Relaxed crystal structures

Li4TaO5 (I4/m), relaxed in r2SCAN:
{"group": "I4/m", "cell": {"a": 6.656, "c": 4.074}, "sites": [["Li", "8h", 0.1875, 0.4229, 0], ["Ta", "2a", 0, 0, 0], ["O", "2b", 0, 0, 0.5], ["O", "8h", 0.0838, 0.7176, 0]]}

TiCoNi2 (Amm2), relaxed in PBEsol:
{"group": "Amm2", "cell": {"a": 8.193, "b": 5.008, "c": 8.741}, "sites": [["Ti", "2a", 0, 0, 0], ["Ti", "2b", 0.5, 0, 0.33], ["Ti", "4c", 0.2452, 0, 0.6664], ["Co", "2a", 0, 0, 0.4945], ["Co", "2b", 0.5, 0, 0.8369], ["Co", "4d", 0, 0.2392, 0.2538], ["Ni", "4c", 0.2502, 0, 0.1656], ["Ni", "4e", 0.5, 0.2423, 0.0781], ["Ni", "8f", 0.2504, 0.2497, 0.9155]]}

Fe4Al3Si (Im-3m), no spin, relaxed in r2SCAN:
{"group": "Im-3m", "cell": {"a": 5.617}, "sites": [["Fe", "8c", 0.25, 0.25, 0.25], ["Al", "6b", 0, 0.5, 0.5], ["Si", "2a", 0, 0, 0]]}

EuMn2B6 (Immm), relaxed in r2SCAN:
{"group": "Immm", "cell": {"a": 3.094, "b": 6.568, "c": 8.29}, "sites": [["Eu", "2a", 0, 0, 0], ["Mn", "4j", 0.5, 0, 0.3428], ["B", "4h", 0, 0.1361, 0.5], ["B", "8l", 0, 0.2319, 0.3018]]}
